Relaxed crystal structures

NiO2 (Pnnm), relaxed in r2SCAN+U+rVV10:
{"group": "Pnnm", "cell": {"a": 4.12, "b": 4.449, "c": 2.864}, "sites": [["Ni", "2a", 0, 0, 0], ["O", "4g", 0.252, 0.3531, 0]]}

NiO2 (Fd-3m), relaxed in r2SCAN+U+rVV10:
{"group": "Fd-3m", "origin": 2, "cell": {"a": 7.795}, "sites": [["Ni", "16d", 0.5, 0.5, 0.5], ["O", "32e", 0.2625, 0.2625, 0.2625]]}

MgNiO3 (R-3), relaxed in r2SCAN+U+rVV10:
{"group": "R-3", "cell": {"a": 4.868, "c": 13.478}, "sites": [["Mg", "6c", 0, 0, 0.3605], ["Ni", "6c", 0, 0, 0.1603], ["O", "18f", 0.3153, 0.0262, 0.2439]]}

Be2Ni3O8 (R-3m), relaxed in r2SCAN+U+rVV10:
{"group": "R-3m", "cell": {"a": 5.408, "c": 12.679}, "sites": [["Be", "6c", 0, 0, 0.3931], ["Ni", "9d", 0.5, 0, 0.5], ["O", "6c", 0, 0, 0.2459], ["O", "18h", 0.8318, 0.1682, 0.4205]]}

Ni2SiO6 (P-31m), relaxed in r2SCAN+U+rVV10:
{"group": "P-31m", "cell": {"a": 4.594, "c": 3.974}, "sites": [["Si", "1a", 0, 0, 0], ["Ni", "2d", "1/3", "2/3", 0.5], ["O", "6k", 0.3293, 0, 0.2443]]}

Ni2SiO6 (P-31m), relaxed in r2SCAN:
{"group": "P-31m", "cell": {"a": 4.604, "c": 3.98}, "sites": [["Si", "1a", 0, 0, 0], ["Ni", "2d", "1/3", "2/3", 0.5], ["O", "6k", 0.3291, 0, 0.2448]]}

NiO2 (Pbcn), relaxed in r2SCAN+U+rVV10:
{"group": "Pbcn", "cell": {"a": 4.095, "b": 5.345, "c": 4.813}, "sites": [["Ni", "4c", 0, 0.1434, 0.25], ["O", "8d", 0.2526, 0.3922, 0.424]]}

NiO2 (Pnma), relaxed in r2SCAN+U+rVV10:
{"group": "Pbnm", "cell": {"a": 4.208, "b": 9.077, "c": 2.787}, "sites": [["Ni", "4c", -0.0096, 0.867, 0.25], ["O", "4c", 0.7633, 0.2005, 0.25], ["O", "4c", 0.225, 0.0412, 0.25]]}

NiO2 (C2/m), relaxed in r2SCAN+U+rVV10:
{"group": "C2/m", "cell": {"a": 13.376, "b": 2.799, "c": 4.195, "beta": 91.04}, "sites": [["Ni", "2a", 0, 0, 0], ["Ni", "4i", 0.3402, 0, 0.4929], ["O", "4i", 0.2227, 0, 0.7246], ["O", "4i", 0.1145, 0, 0.2568], ["O", "4i", 0.4513, 0, 0.2361]]}
